Relaxed structures from a DFT study of the fcc Cu(111) / 3 O atoms per nm² / fcc Cu(111) junction

They can include metastable forms and reference structures, such as a clean host or a free molecule. Learned potentials proposed many of the starting structures, and made any amorphous part.

The stack (Cu120O2), relaxed in r2SCAN under constraints:
122
Lattice="8.7589 0 0 -4.3794 7.5854 0 0 0 32" pbc="T T F"
Cu 2.92 0 6.5
Cu 7.299 0 6.5
Cu 0.73 1.264 6.5
Cu 5.109 1.264 6.5
Cu -1.46 2.528 6.5
Cu 2.92 2.528 6.5
Cu 0.73 3.793 6.5
Cu 5.109 3.793 6.5
Cu -1.46 5.057 6.5
Cu 2.92 5.057 6.5
Cu -3.65 6.321 6.5
Cu 0.73 6.321 6.5
Cu 1.46 0 8.564
Cu 5.839 0 8.564
Cu -0.73 1.264 8.564
Cu 3.65 1.264 8.564
Cu 1.46 2.528 8.564
Cu 5.839 2.528 8.564
Cu -0.73 3.793 8.564
Cu 3.65 3.793 8.564
Cu -2.92 5.057 8.564
Cu 1.46 5.057 8.564
Cu -0.73 6.321 8.564
Cu 3.65 6.321 8.564
Cu 4.389 0.009 10.643
Cu 2.194 1.252 10.618
Cu 6.578 1.272 10.644
Cu 0.014 2.523 10.628
Cu 4.395 2.527 10.602
Cu -2.161 3.795 10.617
Cu 2.202 3.791 10.605
Cu 0.019 5.063 10.624
Cu 4.395 5.057 10.606
Cu -2.171 6.319 10.628
Cu 2.198 6.329 10.61
Cu -4.374 7.582 10.624
Cu 2.934 2.497 12.637
Cu 5.17 3.786 12.638
Cu 2.941 5.065 12.647
Cu 7.301 0.015 12.693
Cu 0.734 1.237 12.695
Cu 5.121 1.288 12.722
Cu -1.421 2.537 12.716
Cu 0.761 3.79 12.678
Cu -1.399 5.061 12.696
Cu -3.623 6.316 12.677
Cu 0.752 6.348 12.693
Cu -1.448 7.58 12.717
Cu 3.747 3.672 14.564
Cu 1.425 2.421 14.694
Cu -2.769 5.057 14.693
Cu 1.418 5.16 14.697
Cu 3.623 6.432 14.697
Cu 5.852 0.029 14.82
Cu 3.685 1.226 14.812
Cu -0.718 1.274 14.819
Cu 5.898 2.505 14.812
Cu -0.701 3.787 14.812
Cu -0.703 6.341 14.818
Cu -2.886 7.581 14.813
O 2.202 3.789 15.874
O 4.415 5.072 15.877
Cu 2.954 0.005 16.936
Cu 7.311 0.054 16.943
Cu 0.743 1.283 16.942
Cu 5.144 1.251 16.935
Cu -1.44 2.524 16.936
Cu -1.44 5.078 16.94
Cu 0.718 6.361 16.943
Cu 2.993 2.431 17.054
Cu 5.199 3.705 17.053
Cu 0.627 3.807 17.056
Cu -3.568 6.442 17.054
Cu 2.867 5.193 17.178
Cu -0.701 1.283 19.044
Cu -0.721 6.329 19.044
Cu 1.49 7.58 19.04
Cu 1.496 0.037 19.061
Cu 3.688 1.264 19.064
Cu 1.477 2.546 19.079
Cu 5.862 2.519 19.063
Cu -0.741 3.803 19.06
Cu 3.672 3.802 19.103
Cu -2.904 5.075 19.077
Cu 1.447 5.077 19.112
Cu 3.678 6.363 19.113
Cu 2.926 0.013 21.133
Cu 7.301 0.025 21.141
Cu 0.733 1.274 21.135
Cu 5.117 1.272 21.132
Cu -1.457 2.541 21.133
Cu 2.923 2.535 21.141
Cu 0.726 3.805 21.142
Cu 5.119 3.804 21.141
Cu -1.452 5.07 21.135
Cu 2.923 5.071 21.146
Cu -3.64 6.34 21.143
Cu 0.726 6.343 21.141
Cu 4.369 0.014 23.193
Cu 8.748 0.014 23.193
Cu 2.179 1.278 23.193
Cu 6.558 1.278 23.193
Cu -0.011 2.542 23.193
Cu 4.369 2.542 23.193
Cu 2.179 3.806 23.193
Cu 6.558 3.806 23.193
Cu -0.011 5.07 23.193
Cu 4.369 5.07 23.193
Cu -2.2 6.335 23.193
Cu 2.179 6.335 23.193
Cu 1.449 0.014 25.258
Cu 5.828 0.014 25.258
Cu 3.639 1.278 25.258
Cu 8.018 1.278 25.258
Cu 1.449 2.542 25.258
Cu 5.828 2.542 25.258
Cu -0.741 3.806 25.258
Cu 3.639 3.806 25.258
Cu 1.449 5.07 25.258
Cu 5.828 5.07 25.258
Cu -0.741 6.335 25.258
Cu 3.639 6.335 25.258

The stack (Cu120O2), relaxed in r2SCAN under constraints:
122
Lattice="8.7589 0 0 -4.3794 7.5854 0 0 0 32" pbc="T T F"
Cu 2.92 0 6.5
Cu 7.299 0 6.5
Cu 0.73 1.264 6.5
Cu 5.109 1.264 6.5
Cu -1.46 2.528 6.5
Cu 2.92 2.528 6.5
Cu 0.73 3.793 6.5
Cu 5.109 3.793 6.5
Cu -1.46 5.057 6.5
Cu 2.92 5.057 6.5
Cu -3.65 6.321 6.5
Cu 0.73 6.321 6.5
Cu 1.46 0 8.564
Cu 5.839 0 8.564
Cu -0.73 1.264 8.564
Cu 3.65 1.264 8.564
Cu 1.46 2.528 8.564
Cu 5.839 2.528 8.564
Cu -0.73 3.793 8.564
Cu 3.65 3.793 8.564
Cu -2.92 5.057 8.564
Cu 1.46 5.057 8.564
Cu -0.73 6.321 8.564
Cu 3.65 6.321 8.564
Cu 0.015 0 10.621
Cu 4.394 0 10.621
Cu 2.201 1.267 10.61
Cu 6.581 1.267 10.61
Cu 0.005 2.531 10.628
Cu 4.384 2.531 10.628
Cu -2.188 3.793 10.64
Cu 2.192 3.793 10.64
Cu 0.005 5.055 10.628
Cu 4.384 5.055 10.628
Cu -2.178 6.319 10.61
Cu 2.201 6.319 10.61
Cu 2.956 0.001 12.66
Cu 7.335 0.001 12.66
Cu 0.759 1.279 12.677
Cu 5.138 1.279 12.677
Cu -1.458 2.539 12.693
Cu 2.921 2.539 12.693
Cu 0.726 3.793 12.72
Cu 5.106 3.793 12.72
Cu -1.458 5.048 12.693
Cu 2.921 5.048 12.693
Cu -3.621 6.308 12.677
Cu 0.759 6.308 12.677
Cu 1.584 0.001 14.67
Cu 5.963 0.001 14.67
Cu -0.75 1.382 14.703
Cu 3.629 1.382 14.703
Cu -0.75 6.206 14.703
Cu 3.629 6.206 14.703
Cu 1.477 2.555 14.821
Cu 5.857 2.555 14.821
Cu -0.71 3.794 14.828
Cu 3.669 3.794 14.828
Cu -2.902 5.032 14.821
Cu 1.477 5.032 14.821
O 0.032 0.001 15.888
O 4.411 0.001 15.888
Cu 0.774 3.794 16.948
Cu 5.153 3.794 16.948
Cu -1.414 2.556 16.954
Cu 2.965 2.556 16.954
Cu -1.414 5.033 16.954
Cu 2.965 5.033 16.954
Cu 2.859 0.002 17.106
Cu 7.238 0.002 17.106
Cu 0.814 1.382 17.072
Cu 5.193 1.382 17.072
Cu -3.566 6.206 17.072
Cu 0.814 6.206 17.072
Cu 1.487 0.002 19.116
Cu 5.866 0.002 19.116
Cu -0.696 1.28 19.099
Cu 3.684 1.28 19.099
Cu 1.521 2.54 19.082
Cu 5.901 2.54 19.082
Cu -0.663 3.795 19.056
Cu 3.716 3.795 19.056
Cu -2.858 5.049 19.082
Cu 1.521 5.049 19.083
Cu -0.696 6.309 19.099
Cu 3.684 6.309 19.099
Cu 0.058 2.533 21.148
Cu 4.438 2.533 21.148
Cu -2.128 3.795 21.136
Cu 2.251 3.795 21.136
Cu 0.058 5.057 21.148
Cu 4.438 5.057 21.148
Cu 0.048 0.002 21.154
Cu 4.428 0.002 21.154
Cu 2.241 1.269 21.166
Cu 6.621 1.269 21.166
Cu -2.138 6.321 21.166
Cu 2.241 6.321 21.166
Cu 2.983 0.002 23.211
Cu 7.363 0.002 23.211
Cu 0.793 1.267 23.211
Cu 5.173 1.267 23.211
Cu -1.396 2.531 23.211
Cu 2.983 2.531 23.211
Cu 0.793 3.795 23.211
Cu 5.173 3.795 23.211
Cu -1.396 5.059 23.211
Cu 2.983 5.059 23.211
Cu -3.586 6.324 23.211
Cu 0.793 6.324 23.211
Cu 1.523 0.002 25.276
Cu 5.903 0.002 25.276
Cu -0.666 1.267 25.276
Cu 3.713 1.267 25.276
Cu 1.523 2.531 25.276
Cu 5.903 2.531 25.276
Cu -0.666 3.795 25.276
Cu 3.713 3.795 25.276
Cu -2.856 5.059 25.276
Cu 1.523 5.059 25.276
Cu -0.666 6.324 25.276
Cu 3.713 6.324 25.276

The stack (Cu120O2), relaxed in r2SCAN under constraints:
122
Lattice="8.7589 0 0 -4.3794 7.5854 0 0 0 32" pbc="T T F"
Cu 2.92 0 6.5
Cu 7.299 0 6.5
Cu 0.73 1.264 6.5
Cu 5.109 1.264 6.5
Cu -1.46 2.528 6.5
Cu 2.92 2.528 6.5
Cu 0.73 3.793 6.5
Cu 5.109 3.793 6.5
Cu -1.46 5.057 6.5
Cu 2.92 5.057 6.5
Cu -3.65 6.321 6.5
Cu 0.73 6.321 6.5
Cu 1.46 0 8.564
Cu 5.839 0 8.564
Cu -0.73 1.264 8.564
Cu 3.65 1.264 8.564
Cu 1.46 2.528 8.564
Cu 5.839 2.528 8.564
Cu -0.73 3.793 8.564
Cu 3.65 3.793 8.564
Cu -2.92 5.057 8.564
Cu 1.46 5.057 8.564
Cu -0.73 6.321 8.564
Cu 3.65 6.321 8.564
Cu 4.384 0.003 10.61
Cu 2.204 1.268 10.633
Cu 6.577 1.267 10.611
Cu 0.005 2.522 10.628
Cu 4.379 2.545 10.623
Cu -2.187 3.79 10.633
Cu 2.193 3.791 10.627
Cu 0.003 5.044 10.616
Cu 4.393 5.061 10.627
Cu -2.175 6.322 10.628
Cu 2.201 6.317 10.607
Cu -4.358 7.584 10.617
Cu 5.1 1.305 12.65
Cu 0.737 6.304 12.64
Cu 2.953 7.584 12.645
Cu 2.939 0.014 12.701
Cu 0.762 1.26 12.696
Cu -1.458 2.532 12.7
Cu 2.928 2.539 12.717
Cu 0.733 3.771 12.697
Cu 5.12 3.803 12.716
Cu -1.449 5.039 12.695
Cu 2.942 5.046 12.681
Cu -3.608 6.321 12.7
Cu 5.787 0.097 14.563
Cu -0.65 1.352 14.71
Cu 1.519 4.94 14.705
Cu 3.744 6.221 14.712
Cu -0.825 6.309 14.71
Cu 1.488 0.003 14.823
Cu 3.642 1.287 14.818
Cu 1.489 2.512 14.827
Cu 5.841 2.554 14.818
Cu -0.729 3.781 14.823
Cu 3.678 3.766 14.831
Cu -2.899 5.032 14.827
O 0.751 6.299 15.895
O 2.936 7.578 15.884
Cu 4.389 2.525 16.948
Cu 2.206 1.259 16.952
Cu 0.036 2.51 16.956
Cu 2.226 3.737 16.961
Cu -2.182 3.779 16.951
Cu 4.425 5.004 16.961
Cu -2.181 6.288 16.956
Cu 4.322 0.07 17.067
Cu 6.547 1.351 17.074
Cu -0.043 4.939 17.069
Cu -4.247 7.567 17.069
Cu 2.28 6.194 17.216
Cu 5.124 1.245 19.098
Cu 0.756 1.252 19.084
Cu -1.426 2.52 19.082
Cu 2.946 2.488 19.062
Cu 0.765 3.759 19.079
Cu 5.138 3.752 19.062
Cu -1.455 5.031 19.083
Cu 2.967 4.986 19.129
Cu 0.733 6.292 19.134
Cu 5.127 6.277 19.078
Cu -1.464 7.556 19.078
Cu 2.95 7.572 19.139
Cu 1.494 2.501 21.146
Cu -2.897 5.023 21.146
Cu -0.696 1.247 21.163
Cu 3.673 1.229 21.152
Cu 5.873 2.5 21.152
Cu 3.687 3.746 21.156
Cu -0.698 3.769 21.151
Cu 1.489 5.024 21.167
Cu -0.714 6.293 21.161
Cu 3.682 6.288 21.168
Cu -2.897 7.554 21.151
Cu 1.486 7.56 21.172
Cu 2.227 1.234 23.214
Cu 6.606 1.234 23.214
Cu 0.037 2.498 23.214
Cu 4.417 2.498 23.214
Cu -2.153 3.762 23.214
Cu 2.227 3.762 23.214
Cu 0.037 5.027 23.214
Cu 4.417 5.027 23.214
Cu -2.153 6.291 23.214
Cu 2.227 6.291 23.214
Cu -4.342 7.555 23.214
Cu 0.037 7.555 23.214
Cu 0.767 1.234 25.279
Cu 5.146 1.234 25.279
Cu -1.423 2.498 25.279
Cu 2.957 2.498 25.279
Cu 0.767 3.762 25.279
Cu 5.147 3.762 25.279
Cu -1.423 5.027 25.279
Cu 2.957 5.027 25.279
Cu -3.612 6.291 25.279
Cu 0.767 6.291 25.279
Cu -1.423 7.555 25.279
Cu 2.957 7.555 25.279

The stack (Cu120O2), relaxed in r2SCAN under constraints:
122
Lattice="8.7589 0 0 -4.3794 7.5854 0 0 0 32" pbc="T T F"
Cu 2.92 0 6.5
Cu 7.299 0 6.5
Cu 0.73 1.264 6.5
Cu 5.109 1.264 6.5
Cu -1.46 2.528 6.5
Cu 2.92 2.528 6.5
Cu 0.73 3.793 6.5
Cu 5.109 3.793 6.5
Cu -1.46 5.057 6.5
Cu 2.92 5.057 6.5
Cu -3.65 6.321 6.5
Cu 0.73 6.321 6.5
Cu 1.46 0 8.564
Cu 5.839 0 8.564
Cu -0.73 1.264 8.564
Cu 3.65 1.264 8.564
Cu 1.46 2.528 8.564
Cu 5.839 2.528 8.564
Cu -0.73 3.793 8.564
Cu 3.65 3.793 8.564
Cu -2.92 5.057 8.564
Cu 1.46 5.057 8.564
Cu -0.73 6.321 8.564
Cu 3.65 6.321 8.564
Cu 4.406 0.003 10.618
Cu 2.201 1.264 10.606
Cu 6.585 1.271 10.626
Cu 0.003 2.537 10.611
Cu 4.394 2.526 10.631
Cu -2.186 3.803 10.647
Cu 2.19 3.788 10.625
Cu 4.377 5.043 10.618
Cu 0.003 5.067 10.647
Cu -2.179 6.32 10.603
Cu 2.199 6.315 10.631
Cu -4.372 7.584 10.605
Cu 0.741 1.273 12.645
Cu 5.111 6.285 12.632
Cu -1.403 7.579 12.635
Cu 5.166 1.269 12.7
Cu 2.936 2.521 12.681
Cu -1.447 2.56 12.696
Cu 0.72 3.81 12.696
Cu 5.11 3.786 12.724
Cu 2.911 5.025 12.696
Cu -1.46 5.085 12.731
Cu 0.761 6.331 12.724
Cu 2.943 7.582 12.681
Cu -2.827 7.452 14.55
Cu 3.8 1.261 14.695
Cu -0.788 1.377 14.701
Cu 1.413 2.646 14.701
Cu 3.596 6.199 14.696
Cu 5.855 2.55 14.832
Cu -0.735 3.827 14.834
Cu 3.667 3.78 14.825
Cu 5.857 5.014 14.826
Cu 1.454 5.066 14.832
Cu -0.679 6.298 14.826
Cu 1.482 7.578 14.825
O 2.211 1.268 15.839
O -4.373 7.576 15.835
Cu 5.124 1.287 16.954
Cu -1.481 2.573 16.96
Cu 0.713 3.841 16.96
Cu 5.117 3.795 16.954
Cu -1.452 5.057 16.951
Cu 2.904 5.064 16.955
Cu 0.736 6.324 16.954
Cu 7.203 0.011 17.059
Cu 2.971 2.627 17.059
Cu 5.144 6.232 17.063
Cu -1.391 7.514 17.062
Cu 0.67 1.38 17.178
Cu 4.392 0.018 19.077
Cu 8.747 0.008 19.122
Cu 2.197 1.282 19.122
Cu 6.561 1.295 19.074
Cu 4.386 2.545 19.079
Cu -0.028 2.581 19.111
Cu -2.202 3.818 19.063
Cu 2.173 3.818 19.075
Cu -0.009 5.084 19.063
Cu 4.363 5.06 19.078
Cu -2.19 6.329 19.091
Cu 2.18 6.327 19.078
Cu 2.926 0.015 21.157
Cu 7.294 0.022 21.157
Cu 0.731 1.289 21.161
Cu 5.11 1.283 21.151
Cu -1.465 2.55 21.158
Cu 2.926 2.558 21.156
Cu 0.735 3.821 21.157
Cu 5.113 3.813 21.151
Cu -1.453 5.069 21.15
Cu 2.925 5.079 21.152
Cu -3.644 6.337 21.158
Cu 0.733 6.34 21.151
Cu 1.473 0.021 23.211
Cu 5.853 0.021 23.211
Cu -0.716 1.286 23.211
Cu 3.663 1.286 23.211
Cu 1.473 2.55 23.211
Cu 5.853 2.55 23.211
Cu -0.716 3.814 23.211
Cu 3.663 3.814 23.211
Cu -2.906 5.078 23.211
Cu 1.473 5.078 23.211
Cu -0.716 6.343 23.211
Cu 3.663 6.343 23.211
Cu 0.013 0.021 25.275
Cu 4.393 0.021 25.275
Cu 2.203 1.286 25.275
Cu 6.583 1.286 25.275
Cu 0.013 2.55 25.275
Cu 4.393 2.55 25.275
Cu -2.176 3.814 25.275
Cu 2.203 3.814 25.275
Cu 0.013 5.078 25.275
Cu 4.393 5.078 25.275
Cu -2.176 6.343 25.275
Cu 2.203 6.343 25.275

The stack (Cu120O2), relaxed in r2SCAN under constraints:
122
Lattice="8.7589 0 0 -4.3794 7.5854 0 0 0 32" pbc="T T F"
Cu 2.92 0 6.5
Cu 7.299 0 6.5
Cu 0.73 1.264 6.5
Cu 5.109 1.264 6.5
Cu -1.46 2.528 6.5
Cu 2.92 2.528 6.5
Cu 0.73 3.793 6.5
Cu 5.109 3.793 6.5
Cu -1.46 5.057 6.5
Cu 2.92 5.057 6.5
Cu -3.65 6.321 6.5
Cu 0.73 6.321 6.5
Cu 1.46 0 8.564
Cu 5.839 0 8.564
Cu -0.73 1.264 8.564
Cu 3.65 1.264 8.564
Cu 1.46 2.528 8.564
Cu 5.839 2.528 8.564
Cu -0.73 3.793 8.564
Cu 3.65 3.793 8.564
Cu -2.92 5.057 8.564
Cu 1.46 5.057 8.564
Cu -0.73 6.321 8.564
Cu 3.65 6.321 8.564
Cu 0.016 0.006 10.617
Cu 4.382 0.009 10.618
Cu 2.202 1.265 10.627
Cu 6.577 1.276 10.618
Cu 0.009 2.526 10.624
Cu 4.393 2.523 10.629
Cu -2.181 3.791 10.626
Cu 2.199 3.787 10.618
Cu 0.002 5.056 10.617
Cu 4.396 5.055 10.619
Cu -2.176 6.321 10.624
Cu 2.2 6.322 10.613
Cu 7.33 0.029 12.647
Cu 0.718 6.328 12.647
Cu 5.141 1.246 12.721
Cu 0.768 1.288 12.7
Cu -1.429 2.534 12.717
Cu 2.959 2.517 12.698
Cu 0.748 3.797 12.682
Cu 5.133 3.771 12.698
Cu -1.47 5.054 12.7
Cu 2.944 5.053 12.657
Cu -3.632 6.327 12.684
Cu -1.449 7.581 12.717
Cu 2.134 6.446 14.581
Cu 0.08 0.109 14.708
Cu 2.26 3.684 14.71
Cu 4.467 4.957 14.71
Cu -0.106 5.059 14.705
Cu 4.364 0.028 14.821
Cu 2.222 1.257 14.828
Cu 6.578 1.306 14.821
Cu 0.01 2.535 14.822
Cu 4.411 2.504 14.828
Cu -2.172 3.776 14.827
Cu -2.172 6.33 14.822
O 1.468 5.044 15.89
O 3.681 6.326 15.885
Cu 2.941 0.008 16.947
Cu 5.117 1.281 16.946
Cu -1.452 2.527 16.946
Cu 0.759 1.249 16.952
Cu 2.95 2.478 16.953
Cu 5.164 3.756 16.953
Cu -1.438 5.04 16.952
Cu 7.268 0.1 17.064
Cu 0.689 3.675 17.066
Cu -3.504 6.311 17.069
Cu 0.682 6.413 17.064
Cu 3.014 4.924 17.193
Cu 4.395 0.013 19.076
Cu 2.198 1.25 19.057
Cu 6.569 1.268 19.076
Cu 0.001 2.496 19.074
Cu 4.387 2.539 19.053
Cu -2.161 3.789 19.057
Cu 2.199 3.756 19.127
Cu 0.022 5.043 19.09
Cu 4.431 5.042 19.127
Cu -2.14 6.315 19.074
Cu 2.205 6.317 19.117
Cu -4.358 7.572 19.092
Cu 0.76 1.259 21.15
Cu 5.135 1.261 21.145
Cu -1.433 2.52 21.147
Cu -1.434 5.049 21.15
Cu -1.429 7.578 21.148
Cu 2.952 2.508 21.156
Cu 0.754 3.778 21.157
Cu 5.147 3.776 21.156
Cu 2.95 5.048 21.161
Cu -3.612 6.314 21.157
Cu 0.754 6.315 21.155
Cu 2.95 7.583 21.156
Cu -0.69 1.256 23.21
Cu 3.69 1.256 23.21
Cu 1.5 2.52 23.21
Cu 5.879 2.52 23.21
Cu -0.69 3.784 23.21
Cu 3.69 3.784 23.21
Cu -2.879 5.048 23.21
Cu 1.5 5.048 23.21
Cu -0.69 6.313 23.21
Cu 3.69 6.313 23.21
Cu -2.879 7.577 23.21
Cu 1.5 7.577 23.21
Cu 2.23 1.256 25.274
Cu 6.609 1.256 25.274
Cu 0.04 2.52 25.274
Cu 4.42 2.52 25.274
Cu -2.15 3.784 25.274
Cu 2.23 3.784 25.274
Cu 0.04 5.048 25.274
Cu 4.42 5.048 25.274
Cu -2.15 6.313 25.274
Cu 2.23 6.313 25.274
Cu -4.339 7.577 25.274
Cu 0.04 7.577 25.274

The stack (Cu118O2), relaxed in r2SCAN under constraints:
120
Lattice="8.7589 0 0 -4.3794 7.5854 0 0 0 32" pbc="T T F"
Cu 2.92 0 6.5
Cu 7.299 0 6.5
Cu 0.73 1.264 6.5
Cu 5.109 1.264 6.5
Cu -1.46 2.528 6.5
Cu 2.92 2.528 6.5
Cu 0.73 3.793 6.5
Cu 5.109 3.793 6.5
Cu -1.46 5.057 6.5
Cu 2.92 5.057 6.5
Cu -3.65 6.321 6.5
Cu 0.73 6.321 6.5
Cu 1.46 0 8.564
Cu 5.839 0 8.564
Cu -0.73 1.264 8.564
Cu 3.65 1.264 8.564
Cu 1.46 2.528 8.564
Cu 5.839 2.528 8.564
Cu -0.73 3.793 8.564
Cu 3.65 3.793 8.564
Cu -2.92 5.057 8.564
Cu 1.46 5.057 8.564
Cu -0.73 6.321 8.564
Cu 3.65 6.321 8.564
Cu 4.383 0.001 10.619
Cu 2.196 1.263 10.62
Cu 6.575 1.264 10.62
Cu 0.008 2.526 10.618
Cu 4.387 2.526 10.627
Cu -2.185 3.792 10.624
Cu 2.198 3.794 10.622
Cu 0.008 5.059 10.618
Cu 4.385 5.056 10.622
Cu -2.188 6.321 10.629
Cu 2.195 6.319 10.624
Cu -4.373 7.583 10.624
Cu 7.312 0.002 12.686
Cu 0.748 1.263 12.685
Cu 5.124 1.258 12.695
Cu -1.444 2.528 12.681
Cu 2.929 2.521 12.678
Cu 0.739 3.794 12.679
Cu 5.123 3.79 12.689
Cu -1.444 5.056 12.68
Cu 2.929 5.057 12.693
Cu -3.641 6.315 12.703
Cu 0.733 6.325 12.689
Cu -1.451 7.584 12.689
Cu -0.691 1.303 14.723
Cu 3.662 3.776 14.724
Cu 1.443 5.047 14.74
Cu 3.691 6.276 14.744
Cu 1.442 7.584 14.743
Cu 3.663 1.259 14.758
Cu 1.478 2.538 14.757
Cu 5.86 2.539 14.752
Cu -0.726 3.803 14.761
Cu -2.91 5.056 14.761
Cu -0.734 6.314 14.764
Cu -2.911 7.585 14.76
O 2.647 6.998 16.235
Cu 4.37 0.012 16.84
Cu 2.174 1.256 16.832
Cu 6.568 1.294 16.844
Cu 4.382 2.512 16.815
Cu 0.015 2.554 16.825
Cu -2.18 3.798 16.819
Cu 2.145 3.826 16.799
Cu -0.005 5.08 16.834
Cu -2.187 6.316 16.826
Cu -4.34 7.568 16.854
O 3.916 4.391 17.401
Cu 2.915 0.008 18.896
Cu 7.287 0.035 18.931
Cu 0.71 1.274 18.897
Cu 5.089 1.273 18.905
Cu 2.88 2.508 18.932
Cu 7.283 2.554 18.897
Cu 0.72 3.814 18.896
Cu 5.122 3.819 18.909
Cu -1.456 5.083 18.894
Cu 2.885 5.122 18.902
Cu 0.724 6.342 18.897
Cu -3.634 6.355 18.919
Cu 1.461 5.08 20.949
Cu 1.458 0.018 20.975
Cu 5.833 0.02 20.967
Cu -0.733 1.291 20.975
Cu 3.642 1.283 20.97
Cu 1.447 2.548 20.967
Cu 5.83 2.554 20.957
Cu -0.732 3.814 20.965
Cu 3.643 3.809 20.964
Cu -2.918 5.072 20.964
Cu -0.737 6.34 20.973
Cu 3.644 6.34 20.96
Cu 0.004 0.02 23.022
Cu 4.383 0.02 23.022
Cu 2.193 1.284 23.022
Cu 6.573 1.284 23.022
Cu 0.004 2.548 23.022
Cu 4.383 2.548 23.022
Cu -2.186 3.813 23.022
Cu 2.193 3.813 23.022
Cu 0.004 5.077 23.022
Cu 4.383 5.077 23.022
Cu -2.186 6.341 23.022
Cu 2.193 6.341 23.022
Cu 2.923 0.02 25.087
Cu 7.303 0.02 25.087
Cu 0.734 1.284 25.087
Cu 5.113 1.284 25.087
Cu -1.456 2.548 25.087
Cu 2.923 2.548 25.087
Cu 0.734 3.813 25.087
Cu 5.113 3.813 25.087
Cu -1.456 5.077 25.087
Cu 2.923 5.077 25.087
Cu -3.646 6.341 25.087
Cu 0.734 6.341 25.087

The stack (Cu117O2), relaxed in r2SCAN under constraints:
119
Lattice="8.7589 0 0 -4.3794 7.5854 0 0 0 32" pbc="T T F"
Cu 2.92 0 6.5
Cu 7.299 0 6.5
Cu 0.73 1.264 6.5
Cu 5.109 1.264 6.5
Cu -1.46 2.528 6.5
Cu 2.92 2.528 6.5
Cu 0.73 3.793 6.5
Cu 5.109 3.793 6.5
Cu -1.46 5.057 6.5
Cu 2.92 5.057 6.5
Cu -3.65 6.321 6.5
Cu 0.73 6.321 6.5
Cu 1.46 0 8.564
Cu 5.839 0 8.564
Cu -0.73 1.264 8.564
Cu 3.65 1.264 8.564
Cu 1.46 2.528 8.564
Cu 5.839 2.528 8.564
Cu -0.73 3.793 8.564
Cu 3.65 3.793 8.564
Cu -2.92 5.057 8.564
Cu 1.46 5.057 8.564
Cu -0.73 6.321 8.564
Cu 3.65 6.321 8.564
Cu 0.004 0.007 10.613
Cu 2.204 1.261 10.595
Cu 6.586 1.265 10.613
Cu 0.006 2.523 10.59
Cu 4.403 2.531 10.605
Cu -2.185 3.797 10.595
Cu 2.213 3.802 10.621
Cu 0.01 5.073 10.621
Cu 4.369 5.065 10.648
Cu -2.187 6.335 10.604
Cu 0.025 7.573 10.647
Cu 2.189 6.306 10.696
Cu 2.97 2.499 12.619
Cu 0.731 3.772 12.593
Cu -1.489 5.075 12.618
Cu 2.938 0.013 12.681
Cu 7.327 0.026 12.675
Cu 0.776 1.305 12.668
Cu 5.143 1.285 12.667
Cu -1.426 2.578 12.667
Cu 5.134 3.802 12.678
Cu -3.629 6.351 12.668
Cu 2.918 4.993 12.792
Cu 0.697 6.276 12.793
Cu 1.502 0.104 14.706
Cu 5.873 0.074 14.711
Cu 3.689 1.349 14.706
Cu -0.635 1.408 14.705
Cu 5.925 2.604 14.703
Cu 1.671 2.855 14.707
Cu -0.541 4.121 14.703
O 2.918 4.521 14.727
Cu -2.851 5.123 14.704
O 0.298 6.015 14.724
Cu 3.713 6.385 14.708
Cu 2.892 4.994 16.639
Cu 0.679 6.267 16.642
Cu 2.924 0.005 16.742
Cu 7.306 0.014 16.748
Cu 5.108 3.797 16.734
Cu 0.751 1.282 16.752
Cu 5.113 1.28 16.755
Cu 2.934 2.484 16.809
Cu -1.456 2.555 16.751
Cu 0.701 3.741 16.832
Cu -1.507 5.046 16.804
Cu -3.636 6.334 16.754
Cu 3.648 1.249 18.835
Cu 8.017 1.258 18.81
Cu 5.824 2.524 18.814
Cu 3.632 3.799 18.792
Cu 1.457 5.063 18.765
Cu 5.815 5.054 18.831
Cu -0.73 6.313 18.794
Cu 3.626 6.299 18.769
Cu -2.928 7.577 18.816
Cu 1.44 7.56 18.77
Cu 1.452 2.516 18.853
Cu -0.748 3.787 18.851
Cu 2.184 1.253 20.884
Cu 6.557 1.25 20.861
Cu -0.01 2.517 20.888
Cu 4.368 2.53 20.872
Cu 2.182 3.796 20.872
Cu 6.557 3.785 20.882
Cu 0.003 5.053 20.873
Cu 4.367 5.054 20.871
Cu -2.188 6.314 20.873
Cu 2.184 6.316 20.86
Cu -0.002 7.575 20.872
Cu 4.369 7.571 20.861
Cu 0.726 1.256 22.928
Cu 5.106 1.256 22.928
Cu 2.916 2.521 22.928
Cu 7.296 2.521 22.928
Cu 0.726 3.785 22.928
Cu 5.106 3.785 22.928
Cu -1.463 5.049 22.928
Cu 2.916 5.049 22.928
Cu 0.726 6.313 22.928
Cu 5.106 6.313 22.928
Cu -1.463 7.578 22.928
Cu 2.916 7.578 22.928
Cu 3.646 1.256 24.992
Cu 8.026 1.256 24.992
Cu 1.456 2.521 24.992
Cu 5.836 2.521 24.992
Cu -0.733 3.785 24.992
Cu 3.646 3.785 24.992
Cu 1.456 5.049 24.992
Cu 5.836 5.049 24.992
Cu -0.733 6.313 24.992
Cu 3.646 6.313 24.992
Cu -2.923 7.578 24.992
Cu 1.456 7.578 24.992
